Relaxed point defects in Ba2ZnO3 (C2/c)

Each is one defect in a periodic cell, named by the atoms that it adds and removes. Nearby atoms may have rearranged, and its site needn't be the most stable one. Unless it was free, the lattice is the bulk crystal's, which may come from another functional.

O in place of one Ba atom (Ba23O37Zn12, charge -3, atomic moments summing to 0.9 μB), loosely relaxed in r2SCAN:
72
Lattice="-8.7738 -5.6872 -0.0266 -8.7738 5.6872 -0.0266 0.7608 0 -12.5618" pbc="T T T"
O -9.559 -0.928 -12.263
O -3.879 -1.199 -12.17
O -6.831 4.54 -12.205
Ba -12.215 -1.344 -11.665
Ba -6.814 -1.259 -11.652
Ba -0.802 -0.936 -11.605
O -6.332 -3.814 -10.992
O -3.816 1.848 -10.991
O -9.313 2.087 -10.976
Ba -6.584 2.351 -10.732
Zn -15.316 -0.035 -10.561
Zn -3.811 -0.047 -10.572
Zn -9.566 0.141 -10.612
Ba -12.517 2.302 -10.585
O -14.024 -1.205 -9.611
O -11.242 -0.015 -9.611
O -5.408 -0.303 -9.477
O -2.447 -0.939 -9.428
O -8.315 -0.756 -9.427
O -8.19 5.474 -9.391
Ba -7.533 -3.267 -8.581
Zn -12.808 -0.024 -8.469
Zn -1.131 0.08 -8.377
Zn -6.944 0.09 -8.331
Ba -3.975 2.263 -8.301
Ba -9.608 2.5 -8.306
O -14.021 1.477 -8.104
O -6.958 2.02 -7.979
O -10.134 -3.726 -7.897
O -11.951 2.028 -7.704
Ba -4.188 -1.317 -7.313
Ba -9.97 -1.047 -7.321
Ba -6.802 4.663 -7.274
O -12.649 -1.172 -6.835
O -6.948 -1.106 -6.759
O -9.712 4.609 -6.751
O -9.713 1.12 -5.868
O -4.186 1.059 -5.922
O -7.258 -4.536 -5.775
Ba -12.989 1.16 -5.482
Ba -9.93 -4.523 -5.391
Ba -6.984 1.24 -5.38
O -3.925 -1.988 -4.627
O -9.715 -1.928 -4.612
O -6.577 3.774 -4.645
Ba -12.753 -2.353 -4.453
Ba -7.074 -2.306 -4.466
Ba -10.059 3.318 -4.459
Zn -4.117 -0.053 -4.291
Zn -15.813 -0.039 -4.262
Zn -9.899 0.001 -4.254
O -11.619 0.129 -3.287
O -5.753 0.021 -3.182
O -2.842 1.052 -3.24
O -8.686 5.435 -3.207
O -14.563 1.036 -3.142
O -8.652 1.106 -3.139
Zn -1.578 -0.05 -2.159
Zn -13.217 -0.024 -2.112
Zn -7.406 -0.041 -2.092
Ba -7.296 3.33 -1.993
Ba -4.555 -2.393 -1.93
Ba -10.308 -2.307 -1.873
O -13.41 -1.973 -1.786
O -7.664 -1.965 -1.761
O -10.746 3.773 -1.771
Ba -4.447 1.112 -0.976
Ba -10.323 1.322 -0.993
Ba -7.451 -4.55 -0.948
O -10.163 -4.554 -0.662
O -13.082 1.072 -0.472
O -7.244 1.086 -0.491

O in place of one Zn atom (Ba24O37Zn11, charge -2), loosely relaxed in r2SCAN:
72
Lattice="-8.7738 -5.6872 -0.0266 -8.7738 5.6872 -0.0266 0.7608 0 -12.5618" pbc="T T T"
O -3.819 -1.141 -12.152
O -9.669 -1.147 -12.127
O -6.716 4.552 -12.095
Ba -6.589 -1.052 -11.863
Ba -12.392 -1.239 -11.671
Ba -9.492 4.467 -11.668
O -6.294 -3.731 -10.887
O -9.215 1.936 -10.912
O -3.252 1.921 -10.904
Ba -9.394 -3.365 -10.72
Ba -12.455 2.328 -10.711
Ba -6.593 2.405 -10.565
Zn -15.319 0.04 -10.53
Zn -9.484 0.03 -10.547
Zn -3.641 0.03 -10.549
O -14.032 -1.043 -9.462
O -8.155 -1.02 -9.485
O -11.131 0.017 -9.464
O -2.362 -1.051 -9.444
O -5.243 0.098 -9.393
O -8.192 5.663 -9.442
Zn -12.768 0.042 -8.381
Zn -1.077 0.044 -8.37
Zn -6.914 0.053 -8.344
Ba -3.905 2.345 -8.251
Ba -6.924 -3.304 -8.198
Ba -9.857 2.355 -8.238
O -10.056 -3.711 -8.027
O -13.078 1.956 -8.028
O -7.253 1.951 -7.896
Ba -9.817 -1.118 -7.26
Ba -4.007 -1.162 -7.249
Ba -6.897 4.527 -7.228
O -12.629 -1.115 -6.789
O -9.68 4.607 -6.796
O -6.794 -1.091 -6.724
O -10.126 1.136 -5.949
O -3.994 1.151 -5.91
O -7.059 -4.511 -5.843
Ba -9.789 -4.459 -5.375
Ba -12.824 1.214 -5.383
Ba -6.889 1.218 -5.264
O -3.702 -1.954 -4.668
O -9.645 -1.872 -4.673
O -6.528 3.818 -4.65
Ba -12.716 -2.299 -4.452
Ba -9.883 3.432 -4.437
Zn -15.677 0.035 -4.252
Zn -3.946 -0.012 -4.282
Ba -7.008 -2.111 -4.176
Zn -9.831 0.072 -4.242
O -8.691 1.425 -3.387
O -5.56 -0.047 -3.256
O -11.498 0.048 -3.176
O -14.404 1.101 -3.163
O -2.663 1.053 -3.181
O -8.561 5.615 -3.176
Zn -13.117 -0.008 -2.087
Zn -1.443 -0.034 -2.057
Ba -4.268 -2.397 -1.967
Ba -7.288 3.26 -1.976
Ba -10.38 -2.399 -1.912
O -8.185 -0.991 -1.944
O -13.384 -1.942 -1.752
O -10.501 3.727 -1.7
O -7.719 -2.353 -1.581
Ba -9.926 1.077 -1.059
Ba -4.6 1.098 -1.057
Ba -7.257 -4.676 -0.925
O -10.037 -4.631 -0.456
O -13.072 1.095 -0.451
O -7.089 1.377 -0.226

O in place of one Zn atom (Ba24O37Zn11, charge -4), relaxed in r2SCAN:
72
Lattice="-8.7738 -5.6872 -0.0266 -8.7738 5.6872 -0.0266 0.7608 0 -12.5618" pbc="T T T"
O -6.613 4.641 -12.193
O -9.978 -1.167 -12.032
O -3.314 -1.17 -11.98
Ba -6.427 -1.167 -11.934
Ba -12.534 -1.322 -11.695
Ba -9.443 4.461 -11.662
O -6.327 -3.697 -10.882
O -9.238 1.902 -10.93
O -3.229 1.913 -10.872
Ba -9.383 -3.331 -10.757
Ba -12.465 2.27 -10.772
Zn -15.333 0.071 -10.608
Ba -6.62 2.407 -10.648
Zn -9.566 0.005 -10.539
Zn -3.525 0.028 -10.469
O -8.209 -1.055 -9.529
O -14.058 -1.018 -9.479
O -8.2 5.648 -9.473
O -5.231 0.159 -9.445
O -2.356 -1.042 -9.262
O -11.136 0.064 -9.339
Zn -6.952 0.056 -8.493
Zn -12.822 0.068 -8.358
Zn -1.048 0.082 -8.307
Ba -9.945 2.402 -8.277
Ba -3.861 2.382 -8.283
Ba -6.977 -3.283 -8.187
O -7.331 1.973 -8.089
O -10.006 -3.666 -8.027
O -13.125 1.985 -8.044
Ba -6.933 4.529 -7.309
Ba -4.102 -1.158 -7.232
Ba -9.845 -1.109 -7.232
O -12.746 -1.1 -6.765
O -6.845 -1.017 -6.84
O -9.634 4.633 -6.733
O -7.037 -4.599 -5.951
O -10.195 1.184 -5.966
O -3.887 1.154 -6.005
Ba -7.1 1.272 -5.521
Ba -12.996 1.277 -5.38
Ba -9.752 -4.381 -5.316
O -6.738 3.762 -4.746
O -9.919 -1.86 -4.626
O -3.737 -1.894 -4.639
Ba -12.95 -2.432 -4.473
Ba -9.846 3.41 -4.44
Zn -15.733 -0.002 -4.34
Zn -4.006 0.017 -4.311
Zn -10.054 0.07 -4.271
Ba -7.194 -1.38 -3.457
O -5.596 0.773 -3.518
O -8.659 1.17 -3.442
O -8.563 -5.625 -3.237
O -14.432 0.862 -3.189
O -11.591 0.31 -3.094
O -2.654 0.849 -3.147
Zn -13.199 -0.155 -2.061
Zn -1.328 -0.092 -2.022
Ba -12.575 2.891 -2.026
Ba -7.275 3.228 -2.019
Ba -10.722 -2.534 -1.883
O -13.415 -2.067 -1.76
O -10.078 3.668 -1.666
O -8.618 -1.538 -1.45
O -5.926 -1.928 -1.448
Ba -7.252 -4.336 -1.071
Ba -4.66 0.782 -1.095
Ba -9.762 0.823 -1.029
O -10.004 -4.635 -0.458
O -13.195 0.934 -0.409
O -7.124 1.287 -0.298

O in place of one Zn atom (Ba24O37Zn11, charge -1, atomic moments summing to 0.9 μB), loosely relaxed in r2SCAN:
72
Lattice="-8.7738 -5.6872 -0.0266 -8.7738 5.6872 -0.0266 0.7608 0 -12.5618" pbc="T T T"
O -3.821 -1.141 -12.155
O -9.642 -1.149 -12.125
O -6.689 4.544 -12.113
Ba -12.399 -1.229 -11.678
Ba -6.578 -1.127 -11.675
Ba -9.489 4.483 -11.671
O -6.283 -3.746 -10.9
O -9.207 1.942 -10.906
O -3.328 1.923 -10.933
Ba -9.462 -3.378 -10.698
Ba -12.42 2.315 -10.711
Zn -3.642 0.025 -10.554
Ba -6.592 2.38 -10.576
Zn -15.313 0.026 -10.53
Zn -9.488 0.031 -10.541
O -14.034 -1.06 -9.46
O -2.363 -1.045 -9.452
O -11.129 0.01 -9.46
O -8.193 5.673 -9.456
O -8.184 -1.031 -9.447
O -5.282 0.047 -9.441
Zn -12.769 0.041 -8.382
Zn -1.076 0.044 -8.371
Zn -6.923 0.054 -8.337
Ba -6.925 -3.323 -8.203
Ba -3.933 2.341 -8.238
Ba -9.848 2.359 -8.238
O -10.081 -3.718 -8.018
O -13.074 1.956 -8.025
O -7.221 1.967 -7.945
Ba -4.003 -1.167 -7.258
Ba -9.835 -1.144 -7.244
Ba -6.903 4.52 -7.231
O -12.625 -1.116 -6.786
O -9.676 4.611 -6.798
O -6.787 -1.084 -6.729
O -10.091 1.134 -5.941
O -3.999 1.144 -5.906
O -7.052 -4.513 -5.84
Ba -9.801 -4.452 -5.374
Ba -12.804 1.208 -5.387
Ba -6.902 1.22 -5.263
O -3.715 -1.961 -4.677
O -9.566 -1.862 -4.608
O -6.548 3.807 -4.643
Ba -12.739 -2.318 -4.443
Ba -9.903 3.447 -4.436
Ba -6.928 -2.148 -4.27
Zn -15.669 0.033 -4.257
Zn -3.943 -0.014 -4.285
Zn -9.828 0.084 -4.234
O -8.702 1.432 -3.356
O -5.565 -0.031 -3.273
O -11.501 0.007 -3.179
O -14.406 1.106 -3.16
O -2.67 1.073 -3.168
O -8.546 5.641 -3.168
Zn -13.127 -0.027 -2.097
Zn -1.43 -0.012 -2.058
Ba -4.273 -2.387 -1.963
Ba -7.311 3.287 -2.019
Ba -10.369 -2.373 -1.921
O -8.046 -0.886 -1.89
O -13.396 -1.968 -1.749
O -10.504 3.758 -1.702
O -7.645 -2.219 -1.583
Ba -4.586 1.086 -1.085
Ba -10 1.114 -1.047
Ba -7.266 -4.649 -0.927
O -10.023 -4.595 -0.464
O -13.048 1.088 -0.471
O -7.239 1.239 -0.291

O in place of one Zn atom (Ba24O37Zn11, charge -3, atomic moments summing to 0.9 μB), loosely relaxed in r2SCAN:
72
Lattice="-8.7738 -5.6872 -0.0266 -8.7738 5.6872 -0.0266 0.7608 0 -12.5618" pbc="T T T"
O -6.624 4.624 -12.168
O -9.815 -1.152 -12.097
O -3.424 -1.181 -12.033
Ba -6.489 -1.142 -11.799
Ba -12.471 -1.302 -11.698
Ba -9.476 4.457 -11.668
O -6.336 -3.693 -10.859
O -9.231 1.914 -10.94
O -3.264 1.909 -10.887
Ba -9.407 -3.356 -10.737
Ba -12.466 2.274 -10.734
Zn -15.328 0.068 -10.589
Ba -6.604 2.431 -10.622
Zn -9.538 0.015 -10.547
Zn -3.551 0.019 -10.495
O -14.045 -1.013 -9.476
O -8.207 -1.041 -9.494
O -8.204 5.65 -9.469
O -11.136 0.024 -9.392
O -5.248 0.098 -9.442
O -2.354 -1.041 -9.306
Zn -12.8 0.064 -8.362
Zn -6.953 0.074 -8.441
Zn -1.056 0.079 -8.313
Ba -9.93 2.391 -8.288
Ba -3.88 2.367 -8.284
Ba -6.982 -3.263 -8.176
O -7.308 1.993 -8.06
O -10.015 -3.673 -8.023
O -13.118 1.977 -8.026
Ba -6.922 4.555 -7.294
Ba -4.083 -1.154 -7.236
Ba -9.857 -1.119 -7.233
O -12.713 -1.102 -6.771
O -6.851 -1 -6.777
O -9.639 4.622 -6.744
O -3.859 1.146 -6
O -10.179 1.179 -5.974
O -7.049 -4.528 -5.894
Ba -7.097 1.324 -5.473
Ba -12.962 1.261 -5.379
Ba -9.775 -4.398 -5.331
O -6.673 3.81 -4.726
O -9.847 -1.851 -4.592
O -3.782 -1.909 -4.613
Ba -12.906 -2.432 -4.49
Ba -9.889 3.403 -4.432
Zn -15.724 0.038 -4.304
Zn -3.992 0.019 -4.317
Zn -10.029 0.086 -4.274
Ba -7.108 -1.597 -3.788
O -5.634 0.631 -3.539
O -8.657 1.199 -3.435
O -14.431 0.95 -3.166
O -8.584 5.675 -3.234
O -11.571 0.361 -3.094
O -2.679 0.916 -3.137
Zn -13.181 -0.115 -2.07
Zn -1.374 -0.083 -2.028
Ba -12.7 2.976 -1.976
Ba -7.283 3.287 -2.012
Ba -10.641 -2.495 -1.895
O -13.375 -2.041 -1.785
O -10.187 3.656 -1.678
O -8.332 -1.906 -1.531
O -6.156 -1.902 -1.445
Ba -4.731 0.832 -1.114
Ba -9.755 0.923 -1.053
Ba -7.281 -4.385 -1.027
O -10.043 -4.639 -0.46
O -13.154 0.966 -0.407
O -7.186 1.291 -0.288

O in place of one Zn atom (Ba24O37Zn11, charge +1, atomic moments summing to 0.9 μB), loosely relaxed in r2SCAN:
72
Lattice="-8.7738 -5.6872 -0.0266 -8.7738 5.6872 -0.0266 0.7608 0 -12.5618" pbc="T T T"
O -3.857 -1.109 -12.167
O -9.594 -1.127 -12.141
O -6.68 4.484 -12.081
Ba -6.596 -1.247 -11.765
Ba -12.397 -1.208 -11.638
Ba -9.473 4.489 -11.647
O -3.385 1.928 -10.959
O -6.284 -3.767 -10.898
O -9.173 1.921 -10.881
Ba -9.489 -3.385 -10.693
Ba -12.451 2.338 -10.677
Zn -3.654 0.019 -10.557
Ba -6.577 2.313 -10.579
Zn -15.318 0.001 -10.523
Zn -9.455 -0.001 -10.514
O -8.176 -1.1 -9.467
O -2.365 -1.052 -9.46
O -5.296 0.051 -9.475
O -14.041 -1.084 -9.433
O -11.107 0.007 -9.44
O -8.204 5.668 -9.446
Zn -12.756 0.021 -8.366
Zn -6.923 0.005 -8.38
Zn -1.088 0.025 -8.359
Ba -6.909 -3.347 -8.222
Ba -9.845 2.332 -8.226
Ba -3.947 2.352 -8.227
O -10.103 -3.732 -8.011
O -13.031 1.941 -8.001
O -7.213 1.938 -7.997
Ba -9.798 -1.171 -7.274
Ba -4.022 -1.165 -7.289
Ba -6.929 4.501 -7.245
O -9.733 4.582 -6.762
O -12.565 -1.094 -6.742
O -6.793 -1.101 -6.747
O -7.036 -4.542 -5.859
O -4.099 1.141 -5.885
O -9.815 1.152 -5.76
Ba -9.803 -4.47 -5.391
Ba -12.842 1.211 -5.384
Ba -6.906 1.175 -5.367
O -3.719 -1.916 -4.65
O -9.553 -1.918 -4.591
O -6.619 3.75 -4.636
Ba -12.757 -2.322 -4.414
Ba -9.902 3.417 -4.407
Ba -6.947 -2.271 -4.263
Zn -9.929 -0.061 -4.278
Zn -15.699 -0.008 -4.304
Zn -3.934 -0.008 -4.302
O -5.538 -0.111 -3.249
O -14.412 1.02 -3.195
O -2.697 1.064 -3.189
O -8.579 5.609 -3.195
O -11.473 0.04 -3.146
O -8.51 1.152 -2.983
Zn -13.15 -0.041 -2.098
Zn -1.454 -0.038 -2.073
O -7.684 0.406 -1.982
Ba -7.255 3.492 -2.01
Ba -10.158 -2.357 -1.912
Ba -4.423 -2.344 -1.934
O -13.428 -1.955 -1.731
O -10.547 3.746 -1.723
O -7.557 -2.284 -1.624
Ba -4.371 1.153 -1.053
Ba -7.256 -4.617 -0.937
Ba -10.355 1.192 -0.917
O -7.523 1.164 -0.733
O -10.151 -4.604 -0.485
O -13.05 1.092 -0.469

Ba in place of one O atom (Ba25O35Zn12, charge +2), loosely relaxed in r2SCAN:
72
Lattice="-8.7738 -5.6872 -0.0266 -8.7738 5.6872 -0.0266 0.7608 0 -12.5618" pbc="T T T"
O -3.746 -1.071 -12.172
O -9.629 -1.035 -12.146
Ba -0.941 -1.074 -11.954
O -6.966 4.484 -11.946
Ba -6.609 -1.195 -11.674
Ba -12.353 -1.034 -11.63
Ba -5.828 2.151 -10.983
O -6.352 -3.717 -10.898
O -3.284 1.925 -10.943
O -9.597 1.963 -10.949
Ba -12.452 2.413 -10.752
Ba -9.505 -3.236 -10.695
Zn -3.516 -0.013 -10.497
Zn -9.528 0.076 -10.486
Zn -15.609 0.13 -10.435
O -14.205 -1.023 -9.463
O -8.196 -0.945 -9.453
O -5.216 -0.066 -9.51
Ba -8.203 3.365 -9.479
O -2.191 -1.026 -9.442
O -11.173 -0.118 -9.364
Zn -0.795 0.125 -8.46
Zn -12.881 -0.019 -8.392
Zn -6.875 0.077 -8.405
Ba -6.879 -3.246 -8.195
Ba -3.938 2.409 -8.14
O -10.056 -3.717 -7.999
O -13.095 1.924 -7.963
O -6.876 1.964 -7.944
Ba -10.54 2.144 -7.913
Ba -4.03 -1.039 -7.268
Ba -9.775 -1.2 -7.22
O -9.473 4.494 -6.937
Ba -6.711 4.588 -6.937
O -6.771 -1.044 -6.754
O -12.676 -1.079 -6.715
O -4.122 1.164 -5.876
O -7.025 -4.503 -5.783
O -10.059 1.094 -5.78
Ba -9.826 -4.533 -5.425
Ba -6.911 1.224 -5.347
Ba -12.852 1.198 -5.246
O -3.655 -1.908 -4.72
O -9.59 -1.946 -4.623
O -6.589 3.807 -4.483
Ba -6.983 -2.284 -4.391
Ba -9.824 3.377 -4.408
Ba -12.732 -2.317 -4.342
Zn -3.986 -0.016 -4.286
Zn -9.869 -0.032 -4.2
Zn -15.691 0.051 -4.163
O -5.64 -0.022 -3.214
O -8.585 1.077 -3.162
O -2.73 1.13 -3.248
O -11.528 -0.027 -3.116
O 0.19 0 -3.146
O -14.442 1.125 -3.094
Zn -1.477 0.058 -2.189
Zn -13.185 -0.015 -2.052
Zn -7.297 -0.03 -2.128
Ba -4.445 -2.315 -1.994
Ba -10.175 -2.276 -1.945
Ba -7.352 3.379 -1.926
O -10.587 3.814 -1.858
O -7.564 -1.947 -1.706
O -13.526 -1.906 -1.608
Ba -4.317 1.205 -1.096
Ba -10.266 1.232 -0.983
Ba -7.34 -4.537 -0.91
O -10.137 -4.496 -0.567
O -7.115 1.101 -0.547
O -13.056 1.166 -0.462

Ba in place of one O atom (Ba25O35Zn12, charge +4), relaxed in r2SCAN:
72
Lattice="-8.7738 -5.6872 -0.0266 -8.7738 5.6872 -0.0266 0.7608 0 -12.5618" pbc="T T T"
O -3.769 -1.191 -12.161
O -6.625 4.601 -12.169
Ba -6.411 -1.237 -12.018
O -9.257 -1.104 -11.881
Ba -12.666 -1.401 -11.685
Ba -9.583 4.427 -11.663
Zn -10.396 0.376 -11.207
O -6.497 -3.702 -10.865
O -3.432 1.849 -10.916
Ba -9.545 -3.519 -10.818
O -9.141 1.852 -10.83
Ba -6.546 2.41 -10.69
Zn -15.383 0.028 -10.55
Ba -12.685 2.386 -10.6
Zn -3.734 -0.037 -10.519
O -14.032 -1.016 -9.465
Ba -8.208 -0.327 -9.455
O -5.471 -0.18 -9.515
O -8.209 5.46 -9.455
O -2.384 -1.017 -9.444
O -10.944 -0.173 -9.394
Zn -12.68 -0.037 -8.39
Zn -1.037 0.035 -8.36
Ba -3.732 2.386 -8.311
Ba -9.863 2.41 -8.219
Ba -6.87 -3.517 -8.093
O -7.269 1.853 -8.079
O -9.919 -3.697 -8.045
O -12.986 1.849 -7.994
Zn -6.018 0.372 -7.703
Ba -3.751 -1.404 -7.223
Ba -6.833 4.429 -7.245
O -7.158 -1.105 -7.025
Ba -10.002 -1.234 -6.891
O -12.645 -1.193 -6.749
O -9.791 4.602 -6.744
O -4.632 0.891 -6.252
O -6.936 -4.582 -5.757
O -10.04 1.15 -5.824
Ba -9.671 -4.516 -5.329
Ba -12.832 1.085 -5.297
Ba -7.197 1.319 -5.29
O -3.867 -2.006 -4.627
O -6.617 3.764 -4.591
O -9.616 -1.88 -4.482
Ba -12.859 -2.484 -4.413
Ba -6.894 -2.233 -4.417
Zn -4.133 -0.085 -4.4
Ba -9.967 3.402 -4.368
Zn -15.644 -0.02 -4.178
Zn -9.895 0.061 -4.157
O -2.778 0.965 -3.416
O -5.708 0.148 -3.307
O -8.586 1.171 -3.172
O -8.587 5.663 -3.173
O -11.465 0.154 -3.039
O -14.398 0.968 -2.931
Zn -1.53 -0.022 -2.168
Zn -7.279 0.057 -2.189
Zn -13.042 -0.08 -1.952
Ba -7.206 3.401 -1.98
Ba -4.313 -2.484 -1.934
Ba -10.281 -2.231 -1.925
O -7.561 -1.882 -1.863
O -10.556 3.763 -1.756
O -13.308 -2.002 -1.721
Ba -4.344 1.087 -1.051
Ba -9.977 1.318 -1.059
Ba -7.504 -4.514 -1.017
O -10.239 -4.584 -0.59
O -7.134 1.149 -0.525
O -12.54 0.894 -0.095

Ba in place of one O atom (Ba25O35Zn12, charge -2), relaxed in r2SCAN:
72
Lattice="-8.7738 -5.6872 -0.0266 -8.7738 5.6872 -0.0266 0.7608 0 -12.5618" pbc="T T T"
O -14.659 -1.047 -12.534
O -3.822 -1.106 -12.145
O -9.446 -0.939 -12.086
Ba -1.106 -1 -11.775
Ba -6.706 -1.215 -11.582
Ba -12.198 -1.066 -11.647
O -9.642 2.228 -11.118
O -6.226 -3.793 -10.964
O -3.407 1.88 -10.969
Ba -5.988 2.326 -11.009
Ba -9.56 -3.364 -10.702
Zn -15.465 -0.148 -10.75
Ba -12.431 2.317 -10.731
Zn -3.745 -0.03 -10.471
Zn -9.252 0.301 -10.225
O -8.251 -1.696 -9.462
O -13.99 -1.083 -9.509
O -5.435 0.022 -9.502
O -11.107 0.1 -9.42
O -2.55 -1.08 -9.295
Ba -8.311 3.35 -9.298
Zn -7.261 0.294 -8.625
Zn -12.784 -0.025 -8.415
Zn -0.929 0.1 -8.383
Ba -6.986 -3.462 -8.314
Ba -4.022 2.368 -8.184
O -13.203 1.867 -7.901
O -10.245 -3.726 -7.826
O -6.628 2.208 -7.77
Ba -10.703 2.293 -7.73
Ba -9.752 -1.198 -7.307
Ba -4.413 -1.062 -7.307
Ba -15.419 -0.99 -7.019
O -6.99 -0.938 -6.811
O -12.619 -1.064 -6.735
O -9.521 4.425 -6.67
O -4.163 1.094 -5.859
O -7.103 -4.441 -5.685
O -10.064 1.1 -5.736
Ba -9.842 -4.595 -5.433
Ba -6.942 1.294 -5.428
Ba -12.893 1.151 -5.219
O -3.779 -1.975 -4.688
O -9.618 -1.956 -4.573
O -6.389 3.901 -4.564
Ba -12.579 -2.371 -4.452
Ba -7.022 -2.195 -4.443
Zn -4.001 -0.057 -4.284
Ba -9.928 3.322 -4.276
Zn -9.845 -0.036 -4.197
Zn -15.723 0.071 -4.147
O -2.701 1.047 -3.262
O -5.641 0.046 -3.211
O -11.495 0.111 -3.15
O -8.561 1.096 -3.179
O -14.439 1.084 -3.061
O -8.561 5.464 -3.112
Zn -7.29 -0.003 -2.117
Zn -1.453 0.036 -2.137
Ba -7.044 3.356 -2.052
Zn -13.126 -0.048 -2.047
Ba -4.509 -2.354 -1.936
Ba -10.208 -2.2 -1.889
O -13.125 -2.006 -1.797
O -7.552 -1.905 -1.764
O -10.715 3.862 -1.733
Ba -4.309 1.158 -1.073
Ba -7.35 -4.489 -0.919
Ba -10.203 1.285 -0.918
O -10.137 -4.457 -0.606
O -7.075 1.137 -0.566
O -12.921 1.168 -0.513

Ba in place of one O atom (Ba25O35Zn12, charge -4), loosely relaxed in r2SCAN:
72
Lattice="-8.7738 -5.6872 -0.0266 -8.7738 5.6872 -0.0266 0.7608 0 -12.5618" pbc="T T T"
O -9.775 -1.126 -12.076
O -3.608 -1.111 -12.056
O -6.76 4.494 -11.975
Ba -6.444 -1.104 -11.726
Ba -12.384 -1.246 -11.642
Ba -9.512 4.468 -11.607
O -9.172 1.927 -10.89
O -6.339 -3.822 -10.763
O -3.246 1.951 -10.835
Ba -9.401 -3.333 -10.748
Ba -12.522 2.318 -10.746
Ba -6.544 2.325 -10.633
Zn -9.494 0.023 -10.522
Zn -3.565 0.059 -10.487
Zn -15.326 -0.053 -10.432
O -8.178 -1.066 -9.517
O -14.016 -1.127 -9.432
O -2.359 -1.067 -9.387
O -11.154 0.069 -9.442
O -5.23 0.088 -9.445
O -8.214 5.616 -9.387
Zn -6.939 0.071 -8.459
Zn -12.797 0.047 -8.37
Ba -7.003 -3.375 -8.291
Zn -1.083 0.038 -8.306
Ba -9.868 2.364 -8.266
Ba -3.916 2.325 -8.189
O -10.07 -3.727 -8.029
O -13.143 1.94 -8.002
O -7.263 1.941 -7.998
Ba -3.996 -1.213 -7.272
Ba -9.86 -1.131 -7.183
Ba -6.896 4.464 -7.218
O -6.723 -1.102 -6.958
O -12.704 -1.125 -6.805
O -9.764 4.546 -6.772
O -10.064 1.227 -5.99
O -7.161 -4.64 -5.936
O -4.181 1.039 -5.891
Ba -9.843 -4.565 -5.281
Ba -12.606 1.051 -5.293
Ba -7.092 1.253 -5.317
Ba -6.703 -2.352 -4.897
O -10.32 -2.161 -4.877
O -6.558 3.835 -4.726
O -3.945 -1.997 -4.639
Ba -12.799 -2.464 -4.424
Ba -9.993 3.365 -4.356
Zn -15.716 0.028 -4.274
Zn -4.169 -0.075 -4.234
Zn -9.48 -0.388 -4.131
O -5.811 0.174 -3.165
O -2.793 0.87 -3.166
O -8.613 5.441 -3.224
O -11.311 0.148 -3.123
O -14.351 0.886 -3.141
O -8.461 1.956 -3.067
Zn -12.988 -0.073 -2.088
Zn -1.414 -0.021 -2.053
Zn -7.608 0.534 -2.106
Ba -7.135 -2.122 -2.021
Ba -10.355 -2.324 -1.895
Ba -7.081 3.609 -1.937
Ba -4.177 -2.458 -1.843
O -13.127 -2.007 -1.711
O -10.521 3.792 -1.591
Ba -4.389 1.096 -0.98
Ba -10.184 1.238 -0.945
Ba -7.367 -4.721 -0.749
O -10.167 -4.635 -0.437
O -12.933 1.001 -0.414
O -6.913 1.461 -0.382

Ba in place of one O atom (Ba25O35Zn12, charge +3, atomic moments summing to 0.4 μB), relaxed in r2SCAN:
72
Lattice="-8.7738 -5.6872 -0.0266 -8.7738 5.6872 -0.0266 0.7608 0 -12.5618" pbc="T T T"
O -3.733 -1.092 -12.172
O -9.607 -1.047 -12.12
Ba -0.963 -1.09 -12.001
O -6.952 4.501 -11.958
Ba -6.61 -1.202 -11.676
Ba -12.266 -1.098 -11.648
Ba -5.904 2.132 -10.96
O -6.364 -3.716 -10.888
O -3.307 1.92 -10.927
O -9.46 1.987 -10.889
Ba -12.426 2.397 -10.754
Ba -9.49 -3.271 -10.709
Zn -15.263 0.115 -10.621
Zn -3.556 -0.01 -10.518
Zn -9.487 0.087 -10.465
O -2.195 -1.017 -9.46
O -5.236 -0.071 -9.506
Ba -8.205 3.574 -9.459
O -14.205 -1.018 -9.44
O -8.2 -1.006 -9.449
O -11.165 -0.084 -9.384
Zn -12.848 -0.01 -8.377
Zn -6.917 0.088 -8.429
Zn -1.131 0.117 -8.281
Ba -6.909 -3.273 -8.187
Ba -3.975 2.398 -8.142
O -10.042 -3.714 -8.01
O -13.093 1.921 -7.973
O -6.968 1.988 -8.009
Ba -10.492 2.13 -7.936
Ba -9.79 -1.202 -7.219
Ba -4.132 -1.099 -7.249
O -9.46 4.503 -6.937
Ba -6.671 4.59 -6.872
O -6.797 -1.049 -6.777
O -12.678 -1.093 -6.723
O -4.134 1.151 -5.892
O -7.03 -4.507 -5.776
O -10.048 1.088 -5.787
Ba -9.812 -4.497 -5.355
Ba -6.929 1.224 -5.362
Ba -12.83 1.191 -5.24
O -3.669 -1.914 -4.713
O -9.592 -1.944 -4.621
O -6.586 3.813 -4.472
Ba -6.974 -2.27 -4.392
Ba -9.836 3.373 -4.402
Ba -12.731 -2.325 -4.336
Zn -3.993 -0.016 -4.293
Zn -9.867 -0.031 -4.195
Zn -15.681 0.063 -4.146
O -8.584 -5.67 -3.168
O -5.65 -0.015 -3.228
O -8.584 1.089 -3.167
O -2.741 1.13 -3.246
O -11.518 -0.017 -3.107
O -14.429 1.128 -3.092
Zn -1.489 0.065 -2.194
Zn -7.301 -0.03 -2.138
Ba -4.44 -2.325 -2.001
Zn -13.175 -0.016 -2.043
Ba -10.19 -2.268 -1.944
Ba -7.333 3.372 -1.933
O -10.585 3.816 -1.864
O -7.572 -1.944 -1.712
O -13.502 -1.913 -1.62
Ba -4.339 1.193 -1.098
Ba -7.356 -4.497 -0.981
Ba -10.239 1.224 -0.972
O -10.138 -4.504 -0.563
O -7.122 1.089 -0.546
O -13.036 1.151 -0.444
